Relaxed structures from a DFT study of an adlayer of atomic Cl on Ni(111)

They can include metastable forms and reference structures, such as a clean host or a free molecule. Learned potentials proposed many of the starting structures, and made any amorphous part.

A slab (Cl5Ni64, net moment 40.2 μB), relaxed in rev-vdW-DF2 with the first 32 atoms held:
69
Lattice="9.8909 0 0 -4.9455 8.5658 0 0 0 22.5" pbc="T T F"
Ni 0 0 6
Ni 2.473 0 6
Ni 4.946 0 6
Ni 7.418 0 6
Ni -1.236 2.141 6
Ni 1.236 2.141 6
Ni 3.709 2.141 6
Ni 6.182 2.141 6
Ni -2.473 4.283 6
Ni 0 4.283 6
Ni 2.473 4.283 6
Ni 4.946 4.283 6
Ni -3.709 6.424 6
Ni -1.236 6.424 6
Ni 1.236 6.424 6
Ni 3.709 6.424 6
Ni 0 1.428 8.019
Ni 2.473 1.428 8.019
Ni 4.946 1.428 8.019
Ni 7.418 1.428 8.019
Ni -1.236 3.569 8.019
Ni 1.236 3.569 8.019
Ni 3.709 3.569 8.019
Ni 6.182 3.569 8.019
Ni -2.473 5.71 8.019
Ni 0 5.71 8.019
Ni 2.473 5.71 8.019
Ni 4.946 5.71 8.019
Ni -3.709 7.852 8.019
Ni -1.236 7.852 8.019
Ni 1.236 7.852 8.019
Ni 3.709 7.852 8.019
Ni 1.248 0.714 10.03
Ni 6.187 0.724 10.047
Ni 2.478 2.848 10.023
Ni 4.952 2.849 10.038
Ni 7.43 2.847 10.035
Ni 0.002 2.854 10.015
Ni -1.235 4.983 10.047
Ni 3.719 4.986 10.013
Ni -2.469 7.138 10.018
Ni 0.005 7.143 10.02
Ni 2.472 7.141 10.015
Ni 4.955 7.14 10.013
Ni 3.717 0.713 10.091
Ni 8.66 0.703 10.075
Ni 1.239 5.007 10.061
Ni 6.179 4.997 10.065
Ni 1.25 2.126 12.005
Ni 6.212 2.13 12.047
Ni 2.461 4.318 12.014
Ni -1.225 6.408 11.976
Ni 3.715 6.423 11.958
Ni 6.195 6.398 12.046
Ni 4.935 8.545 12.05
Ni 4.932 0.008 12.068
Ni -1.207 2.124 12.061
Ni 3.709 2.117 12.068
Ni -2.456 4.3 12.061
Ni 0.006 4.296 12.066
Ni 4.945 4.308 12.061
Ni 1.233 6.403 12.053
Ni -2.435 8.558 12.064
Ni 2.508 8.559 12.057
Cl 0.158 2.851 13.837
Cl 3.541 3.592 13.814
Cl -3.685 7.809 13.817
Cl 1.249 7.838 13.817
Cl 6.772 3.258 13.916

A slab (Cl6Ni64, net moment 40.8 μB), relaxed in rev-vdW-DF2 with the first 32 atoms held:
70
Lattice="9.8909 0 0 -4.9455 8.5658 0 0 0 22.5" pbc="T T F"
Ni 0 0 6
Ni 2.473 0 6
Ni 4.946 0 6
Ni 7.418 0 6
Ni -1.236 2.141 6
Ni 1.236 2.141 6
Ni 3.709 2.141 6
Ni 6.182 2.141 6
Ni -2.473 4.283 6
Ni 0 4.283 6
Ni 2.473 4.283 6
Ni 4.946 4.283 6
Ni -3.709 6.424 6
Ni -1.236 6.424 6
Ni 1.236 6.424 6
Ni 3.709 6.424 6
Ni 0 1.428 8.019
Ni 2.473 1.428 8.019
Ni 4.946 1.428 8.019
Ni 7.418 1.428 8.019
Ni -1.236 3.569 8.019
Ni 1.236 3.569 8.019
Ni 3.709 3.569 8.019
Ni 6.182 3.569 8.019
Ni -2.473 5.71 8.019
Ni 0 5.71 8.019
Ni 2.473 5.71 8.019
Ni 4.946 5.71 8.019
Ni -3.709 7.852 8.019
Ni -1.236 7.852 8.019
Ni 1.236 7.852 8.019
Ni 3.709 7.852 8.019
Ni 1.226 0.704 10.035
Ni 3.709 0.722 10.036
Ni 6.2 0.71 10.036
Ni 8.666 0.71 10.04
Ni 4.956 2.842 10.029
Ni 0.005 2.852 10.049
Ni 2.474 2.858 10.039
Ni 7.423 2.869 10.035
Ni -1.235 4.989 10.039
Ni 1.254 4.986 10.035
Ni 3.711 4.999 10.036
Ni 6.182 4.989 10.035
Ni -2.463 7.145 10.029
Ni -0.003 7.125 10.035
Ni 2.466 7.135 10.027
Ni 4.956 7.135 10.036
Ni 1.226 2.13 12.032
Ni 3.752 2.111 12.042
Ni -1.225 2.154 12.033
Ni 0.021 4.266 12.031
Ni 4.966 4.288 12.011
Ni 3.72 6.403 12.009
Ni 6.174 6.426 12.01
Ni -1.224 6.464 12.043
Ni 2.44 8.544 12.042
Ni 0.007 8.562 11.982
Ni 0.013 0 12.082
Ni 2.502 0.012 12.053
Ni 6.194 2.11 12.053
Ni -2.463 4.271 12.079
Ni 2.474 4.281 12.083
Ni 1.218 6.43 12.051
Cl 3.962 3.499 13.832
Cl -2.53 5.938 13.831
Cl 3.545 7.668 13.83
Cl 1.555 0.924 13.889
Cl 7.462 2.471 13.89
Cl 0.912 5.144 13.886

A slab (Cl6Ni64, net moment 40.6 μB), relaxed in rev-vdW-DF2 with the first 32 atoms held:
70
Lattice="9.8909 0 0 -4.9455 8.5658 0 0 0 22.5" pbc="T T F"
Ni 0 0 6
Ni 2.473 0 6
Ni 4.946 0 6
Ni 7.418 0 6
Ni -1.236 2.141 6
Ni 1.236 2.141 6
Ni 3.709 2.141 6
Ni 6.182 2.141 6
Ni -2.473 4.283 6
Ni 0 4.283 6
Ni 2.473 4.283 6
Ni 4.946 4.283 6
Ni -3.709 6.424 6
Ni -1.236 6.424 6
Ni 1.236 6.424 6
Ni 3.709 6.424 6
Ni 0 1.428 8.019
Ni 2.473 1.428 8.019
Ni 4.946 1.428 8.019
Ni 7.418 1.428 8.019
Ni -1.236 3.569 8.019
Ni 1.236 3.569 8.019
Ni 3.709 3.569 8.019
Ni 6.182 3.569 8.019
Ni -2.473 5.71 8.019
Ni 0 5.71 8.019
Ni 2.473 5.71 8.019
Ni 4.946 5.71 8.019
Ni -3.709 7.852 8.019
Ni -1.236 7.852 8.019
Ni 1.236 7.852 8.019
Ni 3.709 7.852 8.019
Ni 3.709 0.705 10.013
Ni 8.658 0.714 10.03
Ni 2.48 2.849 10.016
Ni 0 2.852 10.026
Ni 4.948 2.854 10.036
Ni 7.418 2.852 10.007
Ni -1.225 4.994 10.043
Ni 1.238 4.998 10.029
Ni 3.7 4.992 10.036
Ni 6.19 4.998 10.019
Ni 0.004 7.144 10.032
Ni 4.948 7.136 10.035
Ni 1.234 0.7 10.058
Ni 6.189 0.704 10.06
Ni -2.477 7.128 10.075
Ni 2.476 7.125 10.062
Ni -1.24 2.15 12.033
Ni 1.234 2.107 12.007
Ni 3.733 2.143 12.012
Ni 6.195 2.15 12.043
Ni -2.455 4.298 12.01
Ni 0.004 4.276 12.043
Ni 2.489 4.274 12.033
Ni 4.939 4.252 12.004
Ni 0.015 0.013 12.059
Ni 4.96 0.021 12.051
Ni -3.68 6.429 12.06
Ni -1.242 6.425 12.055
Ni 1.243 6.45 12.058
Ni 3.689 6.403 12.056
Ni -2.478 8.559 12.069
Ni 2.474 8.561 12.057
Cl 3.678 0.836 13.835
Cl 7.357 3 13.833
Cl 1.346 3.401 13.807
Cl 5.009 5.556 13.804
Cl -0.02 6.34 13.915
Cl 3.707 8.537 13.919

A slab (Cl6Ni64, net moment 40.8 μB), relaxed in rev-vdW-DF2 with the first 32 atoms held:
70
Lattice="9.8909 0 0 -4.9455 8.5658 0 0 0 22.5" pbc="T T F"
Ni 0 0 6
Ni 2.473 0 6
Ni 4.946 0 6
Ni 7.418 0 6
Ni -1.236 2.141 6
Ni 1.236 2.141 6
Ni 3.709 2.141 6
Ni 6.182 2.141 6
Ni -2.473 4.283 6
Ni 0 4.283 6
Ni 2.473 4.283 6
Ni 4.946 4.283 6
Ni -3.709 6.424 6
Ni -1.236 6.424 6
Ni 1.236 6.424 6
Ni 3.709 6.424 6
Ni 0 1.428 8.019
Ni 2.473 1.428 8.019
Ni 4.946 1.428 8.019
Ni 7.418 1.428 8.019
Ni -1.236 3.569 8.019
Ni 1.236 3.569 8.019
Ni 3.709 3.569 8.019
Ni 6.182 3.569 8.019
Ni -2.473 5.71 8.019
Ni 0 5.71 8.019
Ni 2.473 5.71 8.019
Ni 4.946 5.71 8.019
Ni -3.709 7.852 8.019
Ni -1.236 7.852 8.019
Ni 1.236 7.852 8.019
Ni 3.709 7.852 8.019
Ni 1.236 0.698 10.04
Ni 3.708 0.708 10.028
Ni 6.198 0.717 10.049
Ni 8.661 0.722 10.035
Ni 0.013 2.844 10.027
Ni 4.943 2.842 10.034
Ni 2.481 2.861 10.024
Ni 7.423 2.853 10.037
Ni -1.238 4.999 10.025
Ni 1.238 4.991 10.02
Ni 3.729 4.996 10.033
Ni 6.196 4.99 10.046
Ni -2.469 7.149 10.037
Ni 0.011 7.119 10.049
Ni 2.478 7.142 10.035
Ni 4.945 7.122 10.055
Ni -1.221 2.129 12.048
Ni 1.236 2.148 12.007
Ni 3.726 2.131 12.041
Ni -2.457 4.284 12.043
Ni 0.031 4.302 11.995
Ni 2.48 4.265 12.003
Ni 4.956 4.28 12.04
Ni 6.177 6.422 12.047
Ni 0.028 8.552 11.983
Ni 4.94 8.556 12.04
Ni 7.404 0.024 12.065
Ni 6.161 2.117 12.066
Ni 1.214 6.443 12.053
Ni 3.733 6.405 12.05
Ni -1.216 6.453 12.063
Ni -2.461 8.552 12.081
Cl 2.393 1.595 13.833
Cl -1.007 3.607 13.817
Cl 2.396 5.597 13.802
Cl 8.687 0.141 13.915
Cl 5.511 3.215 13.919
Cl -2.51 6.721 13.897

A slab (Cl6Ni64, net moment 40.6 μB), relaxed in rev-vdW-DF2 with the first 32 atoms held:
70
Lattice="9.8909 0 0 -4.9455 8.5658 0 0 0 22.5" pbc="T T F"
Ni 0 0 6
Ni 2.473 0 6
Ni 4.946 0 6
Ni 7.418 0 6
Ni -1.236 2.141 6
Ni 1.236 2.141 6
Ni 3.709 2.141 6
Ni 6.182 2.141 6
Ni -2.473 4.283 6
Ni 0 4.283 6
Ni 2.473 4.283 6
Ni 4.946 4.283 6
Ni -3.709 6.424 6
Ni -1.236 6.424 6
Ni 1.236 6.424 6
Ni 3.709 6.424 6
Ni 0 1.428 8.019
Ni 2.473 1.428 8.019
Ni 4.946 1.428 8.019
Ni 7.418 1.428 8.019
Ni -1.236 3.569 8.019
Ni 1.236 3.569 8.019
Ni 3.709 3.569 8.019
Ni 6.182 3.569 8.019
Ni -2.473 5.71 8.019
Ni 0 5.71 8.019
Ni 2.473 5.71 8.019
Ni 4.946 5.71 8.019
Ni -3.709 7.852 8.019
Ni -1.236 7.852 8.019
Ni 1.236 7.852 8.019
Ni 3.709 7.852 8.019
Ni 6.196 0.705 10.043
Ni 8.658 0.724 10.033
Ni 0.012 2.853 10.031
Ni 2.485 2.853 10.034
Ni 4.946 2.855 10.012
Ni 7.419 2.851 10.014
Ni -1.225 5 10.029
Ni 6.179 4.996 10.04
Ni -2.472 7.141 10.013
Ni -0.001 7.135 10.026
Ni 2.474 7.13 10.03
Ni 4.947 7.137 10.023
Ni 1.243 0.723 10.056
Ni 3.715 0.713 10.063
Ni 1.236 4.995 10.059
Ni 3.71 5.005 10.074
Ni 0.025 0.036 12.015
Ni 7.429 0.014 12.038
Ni 6.19 2.116 12.011
Ni 8.655 2.131 12.031
Ni 7.398 4.292 11.997
Ni -1.248 6.426 12.039
Ni 1.23 6.402 12.046
Ni 6.173 6.401 12.015
Ni 1.278 2.123 12.058
Ni 3.736 2.117 12.055
Ni 0 4.294 12.056
Ni 2.482 4.298 12.061
Ni 4.948 4.281 12.062
Ni 3.724 6.396 12.06
Ni 0.012 8.549 12.053
Ni -2.471 8.563 12.059
Cl 5.1 2.836 13.835
Cl -1.405 3.563 13.803
Cl -2.687 7.165 13.843
Cl 3.831 7.888 13.798
Cl 1.825 3.252 13.916
Cl 0.58 7.427 13.92

A slab (Cl7Ni64, net moment 41 μB), relaxed in rev-vdW-DF2 with the first 32 atoms held:
71
Lattice="9.8909 0 0 -4.9455 8.5658 0 0 0 22.5" pbc="T T F"
Ni 0 0 6
Ni 2.473 0 6
Ni 4.946 0 6
Ni 7.418 0 6
Ni -1.236 2.141 6
Ni 1.236 2.141 6
Ni 3.709 2.141 6
Ni 6.182 2.141 6
Ni -2.473 4.283 6
Ni 0 4.283 6
Ni 2.473 4.283 6
Ni 4.946 4.283 6
Ni -3.709 6.424 6
Ni -1.236 6.424 6
Ni 1.236 6.424 6
Ni 3.709 6.424 6
Ni 0 1.428 8.019
Ni 2.473 1.428 8.019
Ni 4.946 1.428 8.019
Ni 7.418 1.428 8.019
Ni -1.236 3.569 8.019
Ni 1.236 3.569 8.019
Ni 3.709 3.569 8.019
Ni 6.182 3.569 8.019
Ni -2.473 5.71 8.019
Ni 0 5.71 8.019
Ni 2.473 5.71 8.019
Ni 4.946 5.71 8.019
Ni -3.709 7.852 8.019
Ni -1.236 7.852 8.019
Ni 1.236 7.852 8.019
Ni 3.709 7.852 8.019
Ni 1.227 0.703 10.033
Ni 3.715 0.717 10.046
Ni 6.191 0.708 10.046
Ni 8.661 0.707 10.038
Ni 4.955 2.84 10.025
Ni 0.004 2.854 10.034
Ni 2.479 2.856 10.037
Ni 7.421 2.868 10.033
Ni -1.238 4.994 10.038
Ni 1.252 4.988 10.032
Ni 3.71 4.997 10.035
Ni 6.185 4.989 10.035
Ni -2.461 7.147 10.024
Ni -0.002 7.134 10.045
Ni 2.462 7.137 10.023
Ni 4.954 7.138 10.035
Ni 2.485 0.014 12.048
Ni -1.22 2.147 12.015
Ni 1.228 2.141 12.013
Ni 3.742 2.125 12.037
Ni 6.2 2.123 12.046
Ni 0.01 4.265 12.015
Ni 4.968 4.29 12.005
Ni 1.224 6.416 12.047
Ni 3.718 6.4 12.002
Ni 6.17 6.428 12.003
Ni -1.233 6.451 12.036
Ni 2.455 8.545 12.037
Ni 0.014 0.001 12.095
Ni 2.471 4.283 12.091
Ni 7.425 4.269 12.097
Ni 0.007 8.561 12.052
Cl 3.983 3.523 13.83
Cl -2.564 5.954 13.83
Cl 3.553 7.635 13.829
Cl 1.461 0.952 13.869
Cl 7.525 2.542 13.869
Cl 0.929 5.059 13.868
Cl 0.01 8.558 14.18

A slab (Cl7Ni64, net moment 41 μB), relaxed in rev-vdW-DF2 with the first 32 atoms held:
71
Lattice="9.8909 0 0 -4.9455 8.5658 0 0 0 22.5" pbc="T T F"
Ni 0 0 6
Ni 2.473 0 6
Ni 4.946 0 6
Ni 7.418 0 6
Ni -1.236 2.141 6
Ni 1.236 2.141 6
Ni 3.709 2.141 6
Ni 6.182 2.141 6
Ni -2.473 4.283 6
Ni 0 4.283 6
Ni 2.473 4.283 6
Ni 4.946 4.283 6
Ni -3.709 6.424 6
Ni -1.236 6.424 6
Ni 1.236 6.424 6
Ni 3.709 6.424 6
Ni 0 1.428 8.019
Ni 2.473 1.428 8.019
Ni 4.946 1.428 8.019
Ni 7.418 1.428 8.019
Ni -1.236 3.569 8.019
Ni 1.236 3.569 8.019
Ni 3.709 3.569 8.019
Ni 6.182 3.569 8.019
Ni -2.473 5.71 8.019
Ni 0 5.71 8.019
Ni 2.473 5.71 8.019
Ni 4.946 5.71 8.019
Ni -3.709 7.852 8.019
Ni -1.236 7.852 8.019
Ni 1.236 7.852 8.019
Ni 3.709 7.852 8.019
Ni 1.25 0.722 10.047
Ni 3.7 0.707 10.045
Ni 6.177 0.705 10.024
Ni 8.664 0.709 10.031
Ni -0.008 2.849 10.033
Ni 4.957 2.846 10.026
Ni 2.469 2.855 10.034
Ni 7.425 2.863 10.024
Ni -1.226 5.007 10.044
Ni 1.253 4.994 10.043
Ni 3.713 4.988 10.035
Ni 6.173 4.998 10.036
Ni 0.009 7.122 10.035
Ni 2.481 7.148 10.03
Ni 4.955 7.128 10.046
Ni -2.471 7.137 10.051
Ni 4.952 -0.001 12.013
Ni 3.717 2.104 12.007
Ni 6.175 2.133 12.009
Ni -1.235 2.156 12.036
Ni -2.463 4.287 12.017
Ni -0.007 4.295 12.018
Ni 4.966 4.266 12.049
Ni 3.727 6.432 12.024
Ni 2.486 8.556 12.034
Ni 4.946 8.561 12.015
Ni 2.458 0.024 12.094
Ni 1.216 2.153 12.076
Ni 2.484 4.271 12.06
Ni -1.195 6.418 12.063
Ni 1.263 6.424 12.056
Ni 6.169 6.397 12.072
Cl 7.355 1.454 13.805
Cl 3.913 3.283 13.842
Cl 1.064 0.008 13.929
Cl 0.501 3.375 13.925
Cl 6.79 5.199 13.918
Cl 2.588 6.434 13.911
Cl -0.637 7.642 13.902

A slab (Cl7Ni64, net moment 41 μB), relaxed in rev-vdW-DF2 with the first 32 atoms held:
71
Lattice="9.8909 0 0 -4.9455 8.5658 0 0 0 22.5" pbc="T T F"
Ni 0 0 6
Ni 2.473 0 6
Ni 4.946 0 6
Ni 7.418 0 6
Ni -1.236 2.141 6
Ni 1.236 2.141 6
Ni 3.709 2.141 6
Ni 6.182 2.141 6
Ni -2.473 4.283 6
Ni 0 4.283 6
Ni 2.473 4.283 6
Ni 4.946 4.283 6
Ni -3.709 6.424 6
Ni -1.236 6.424 6
Ni 1.236 6.424 6
Ni 3.709 6.424 6
Ni 0 1.428 8.019
Ni 2.473 1.428 8.019
Ni 4.946 1.428 8.019
Ni 7.418 1.428 8.019
Ni -1.236 3.569 8.019
Ni 1.236 3.569 8.019
Ni 3.709 3.569 8.019
Ni 6.182 3.569 8.019
Ni -2.473 5.71 8.019
Ni 0 5.71 8.019
Ni 2.473 5.71 8.019
Ni 4.946 5.71 8.019
Ni -3.709 7.852 8.019
Ni -1.236 7.852 8.019
Ni 1.236 7.852 8.019
Ni 3.709 7.852 8.019
Ni 1.249 0.703 10.042
Ni 3.716 0.714 10.049
Ni 6.19 0.7 10.045
Ni 8.662 0.725 10.035
Ni 0.012 2.846 10.026
Ni 2.487 2.864 10.036
Ni 4.942 2.853 10.045
Ni 7.42 2.851 10.032
Ni -1.232 5.006 10.025
Ni 1.232 4.993 10.027
Ni 3.709 4.998 10.034
Ni 6.195 4.987 10.03
Ni -2.483 7.139 10.033
Ni 2.484 7.144 10.034
Ni 4.943 7.127 10.044
Ni 0.009 7.151 10.045
Ni 0.031 0.001 12.018
Ni -1.209 2.136 12.043
Ni 1.251 2.134 12.017
Ni 6.193 2.147 12.015
Ni -2.472 4.28 12.036
Ni 0.011 4.298 12.009
Ni 4.961 4.265 12.022
Ni -1.225 6.424 12.014
Ni 1.215 6.44 12.006
Ni 4.989 0.004 12.09
Ni 7.457 0.016 12.076
Ni 3.708 2.167 12.071
Ni 2.464 4.276 12.054
Ni 3.709 6.424 12.059
Ni 6.185 6.405 12.056
Ni -2.483 8.537 12.059
Cl -1.157 3.63 13.808
Cl 2.169 5.716 13.841
Cl 8.881 0.077 13.928
Cl 5.666 1.214 13.923
Cl 2.366 2.272 13.916
Cl 5.538 5.249 13.907
Cl -1.711 7.45 13.904

A slab (Cl7Ni64, net moment 41 μB), relaxed in rev-vdW-DF2 with the first 32 atoms held:
71
Lattice="9.8909 0 0 -4.9455 8.5658 0 0 0 22.5" pbc="T T F"
Ni 0 0 6
Ni 2.473 0 6
Ni 4.946 0 6
Ni 7.418 0 6
Ni -1.236 2.141 6
Ni 1.236 2.141 6
Ni 3.709 2.141 6
Ni 6.182 2.141 6
Ni -2.473 4.283 6
Ni 0 4.283 6
Ni 2.473 4.283 6
Ni 4.946 4.283 6
Ni -3.709 6.424 6
Ni -1.236 6.424 6
Ni 1.236 6.424 6
Ni 3.709 6.424 6
Ni 0 1.428 8.019
Ni 2.473 1.428 8.019
Ni 4.946 1.428 8.019
Ni 7.418 1.428 8.019
Ni -1.236 3.569 8.019
Ni 1.236 3.569 8.019
Ni 3.709 3.569 8.019
Ni 6.182 3.569 8.019
Ni -2.473 5.71 8.019
Ni 0 5.71 8.019
Ni 2.473 5.71 8.019
Ni 4.946 5.71 8.019
Ni -3.709 7.852 8.019
Ni -1.236 7.852 8.019
Ni 1.236 7.852 8.019
Ni 3.709 7.852 8.019
Ni 1.252 0.71 10.045
Ni 3.704 0.723 10.037
Ni 6.177 0.707 10.024
Ni 8.667 0.707 10.025
Ni -0.004 2.845 10.03
Ni 2.482 2.861 10.04
Ni 4.959 2.851 10.029
Ni 7.422 2.862 10.025
Ni -1.219 4.998 10.04
Ni 1.242 4.986 10.038
Ni 3.704 4.997 10.038
Ni 6.182 5.005 10.045
Ni -0.005 7.126 10.045
Ni 2.473 7.147 10.028
Ni 4.944 7.122 10.04
Ni -2.47 7.136 10.05
Ni -1.22 2.129 12.025
Ni 1.243 2.115 12.017
Ni 6.188 2.15 12.022
Ni -2.47 4.278 12.015
Ni 4.973 4.29 12.015
Ni 1.22 6.435 12.013
Ni -4.937 8.564 12.015
Ni 0.007 8.559 12.015
Ni 2.466 8.557 12.02
Ni 2.495 0.026 12.072
Ni 3.734 2.146 12.058
Ni 0.005 4.255 12.062
Ni 2.478 4.281 12.068
Ni -1.213 6.391 12.076
Ni 3.698 6.435 12.06
Ni 6.156 6.42 12.077
Cl 7.419 1.412 13.8
Cl 0.787 3.118 13.906
Cl 4.286 3.402 13.895
Cl -1.921 5.231 13.914
Cl 2.32 6.246 13.894
Cl 5.482 7.601 13.919
Cl -1.098 8.557 13.916

A slab (Cl8Ni64, net moment 41.6 μB), relaxed in rev-vdW-DF2 with the first 32 atoms held:
72
Lattice="9.8909 0 0 -4.9455 8.5658 0 0 0 22.5" pbc="T T F"
Ni 0 0 6
Ni 2.473 0 6
Ni 4.946 0 6
Ni 7.418 0 6
Ni -1.236 2.141 6
Ni 1.236 2.141 6
Ni 3.709 2.141 6
Ni 6.182 2.141 6
Ni -2.473 4.283 6
Ni 0 4.283 6
Ni 2.473 4.283 6
Ni 4.946 4.283 6
Ni -3.709 6.424 6
Ni -1.236 6.424 6
Ni 1.236 6.424 6
Ni 3.709 6.424 6
Ni 0 1.428 8.019
Ni 2.473 1.428 8.019
Ni 4.946 1.428 8.019
Ni 7.418 1.428 8.019
Ni -1.236 3.569 8.019
Ni 1.236 3.569 8.019
Ni 3.709 3.569 8.019
Ni 6.182 3.569 8.019
Ni -2.473 5.71 8.019
Ni 0 5.71 8.019
Ni 2.473 5.71 8.019
Ni 4.946 5.71 8.019
Ni -3.709 7.852 8.019
Ni -1.236 7.852 8.019
Ni 1.236 7.852 8.019
Ni 3.709 7.852 8.019
Ni 1.238 0.722 10.018
Ni 3.715 0.724 10.02
Ni 6.183 0.722 10.018
Ni 8.66 0.724 10.02
Ni -1.231 5.007 10.019
Ni 1.238 5.005 10.019
Ni 3.715 5.007 10.02
Ni 6.183 5.005 10.018
Ni 0.003 2.834 10.054
Ni 2.477 2.85 10.053
Ni 4.948 2.834 10.054
Ni 7.422 2.85 10.053
Ni -2.469 7.133 10.052
Ni 0.003 7.117 10.054
Ni 2.477 7.133 10.053
Ni 4.948 7.117 10.054
Ni 0.007 0.011 11.98
Ni 4.952 0.011 11.98
Ni -2.467 4.279 11.969
Ni 0.007 4.294 11.98
Ni 2.479 4.279 11.969
Ni 4.952 4.294 11.98
Ni -2.467 8.562 11.969
Ni 2.479 8.562 11.969
Ni -1.217 2.149 12.132
Ni 1.23 2.148 12.122
Ni 3.728 2.149 12.132
Ni 6.175 2.149 12.122
Ni -1.217 6.432 12.132
Ni 1.23 6.431 12.123
Ni 3.728 6.432 12.132
Ni 6.175 6.431 12.122
Cl 2.479 1.134 13.853
Cl 7.424 1.136 13.853
Cl 0.009 3.21 13.897
Cl 4.953 3.21 13.897
Cl -2.467 5.418 13.853
Cl 2.479 5.418 13.853
Cl 0.009 7.493 13.897
Cl 4.953 7.493 13.897

A slab (Cl8Ni64, net moment 41.8 μB), relaxed in rev-vdW-DF2 with the first 32 atoms held:
72
Lattice="9.8909 0 0 -4.9455 8.5658 0 0 0 22.5" pbc="T T F"
Ni 0 0 6
Ni 2.473 0 6
Ni 4.946 0 6
Ni 7.418 0 6
Ni -1.236 2.141 6
Ni 1.236 2.141 6
Ni 3.709 2.141 6
Ni 6.182 2.141 6
Ni -2.473 4.283 6
Ni 0 4.283 6
Ni 2.473 4.283 6
Ni 4.946 4.283 6
Ni -3.709 6.424 6
Ni -1.236 6.424 6
Ni 1.236 6.424 6
Ni 3.709 6.424 6
Ni 0 1.428 8.019
Ni 2.473 1.428 8.019
Ni 4.946 1.428 8.019
Ni 7.418 1.428 8.019
Ni -1.236 3.569 8.019
Ni 1.236 3.569 8.019
Ni 3.709 3.569 8.019
Ni 6.182 3.569 8.019
Ni -2.473 5.71 8.019
Ni 0 5.71 8.019
Ni 2.473 5.71 8.019
Ni 4.946 5.71 8.019
Ni -3.709 7.852 8.019
Ni -1.236 7.852 8.019
Ni 1.236 7.852 8.019
Ni 3.709 7.852 8.019
Ni 1.249 0.717 10.036
Ni 3.702 0.706 10.023
Ni 6.184 0.73 10.05
Ni 8.673 0.714 10.033
Ni 4.962 2.841 10.049
Ni 7.406 2.844 10.037
Ni 0 2.854 10.02
Ni 2.485 2.878 10.05
Ni -1.234 4.992 10.018
Ni 3.703 4.977 10.033
Ni 6.194 5.006 10.032
Ni -2.46 7.141 10.037
Ni 0.029 7.132 10.049
Ni 2.457 7.136 10.031
Ni 4.946 7.133 10.002
Ni 1.243 4.996 10.084
Ni 3.738 6.434 11.945
Ni 9.886 0.004 12.02
Ni 1.229 2.131 12.01
Ni 3.71 2.137 12.021
Ni 8.658 2.097 12.023
Ni -0.005 4.272 12.031
Ni 4.952 4.287 11.994
Ni 7.389 4.297 12.019
Ni -1.239 6.414 12.013
Ni 6.191 6.405 12.018
Ni 0.004 8.561 12.019
Ni 2.488 8.557 11.993
Ni -2.466 8.562 12.081
Ni 6.167 2.125 12.245
Ni 2.495 4.26 12.199
Ni 1.234 6.446 12.189
Cl 3.81 0.761 13.813
Cl -1.33 3.508 13.754
Cl -4.011 7.666 13.839
Cl 2.905 5.94 13.877
Cl 7.102 0.69 14.004
Cl 1.708 3.015 13.967
Cl 5.394 3.643 14.004
Cl -0.226 6.38 13.967

A slab (Cl9Ni64, net moment 42.5 μB), relaxed in rev-vdW-DF2 with the first 32 atoms held:
73
Lattice="9.8909 0 0 -4.9455 8.5658 0 0 0 22.5" pbc="T T F"
Ni 0 0 6
Ni 2.473 0 6
Ni 4.946 0 6
Ni 7.418 0 6
Ni -1.236 2.141 6
Ni 1.236 2.141 6
Ni 3.709 2.141 6
Ni 6.182 2.141 6
Ni -2.473 4.283 6
Ni 0 4.283 6
Ni 2.473 4.283 6
Ni 4.946 4.283 6
Ni -3.709 6.424 6
Ni -1.236 6.424 6
Ni 1.236 6.424 6
Ni 3.709 6.424 6
Ni 0 1.428 8.019
Ni 2.473 1.428 8.019
Ni 4.946 1.428 8.019
Ni 7.418 1.428 8.019
Ni -1.236 3.569 8.019
Ni 1.236 3.569 8.019
Ni 3.709 3.569 8.019
Ni 6.182 3.569 8.019
Ni -2.473 5.71 8.019
Ni 0 5.71 8.019
Ni 2.473 5.71 8.019
Ni 4.946 5.71 8.019
Ni -3.709 7.852 8.019
Ni -1.236 7.852 8.019
Ni 1.236 7.852 8.019
Ni 3.709 7.852 8.019
Ni 6.189 0.71 10.024
Ni 8.656 0.71 10.023
Ni 2.475 2.854 10.021
Ni 7.422 2.861 10.016
Ni 6.176 4.989 10.048
Ni -2.469 7.147 10.048
Ni -0.003 7.132 10.016
Ni 2.477 7.139 10.023
Ni 4.955 7.132 10.015
Ni 1.255 0.712 10.051
Ni 3.699 0.71 10.051
Ni 0.01 2.867 10.051
Ni 4.944 2.866 10.051
Ni -1.225 4.99 10.05
Ni 1.232 4.982 10.051
Ni 3.72 4.982 10.051
Ni 4.977 0 11.984
Ni 1.239 2.137 12.042
Ni 3.717 2.137 12.037
Ni 6.198 2.114 11.984
Ni 8.65 2.113 11.981
Ni 2.478 4.283 12.042
Ni 7.424 4.252 12.03
Ni -1.207 6.435 12.03
Ni 1.259 6.443 11.981
Ni 3.7 6.441 11.983
Ni 6.165 6.434 12.024
Ni 4.926 8.565 11.983
Ni 2.479 8.562 12.072
Ni 2.479 0.013 12.264
Ni 0.02 4.271 12.262
Ni 4.937 4.271 12.264
Cl 2.481 2.851 13.819
Cl -2.468 5.707 13.767
Cl -0.795 2.903 13.947
Cl 0.797 5.661 13.947
Cl 5.754 2.904 13.952
Cl 4.163 5.66 13.951
Cl -4.057 8.555 13.951
Cl -0.874 8.555 13.952
Cl 2.482 8.56 14.204
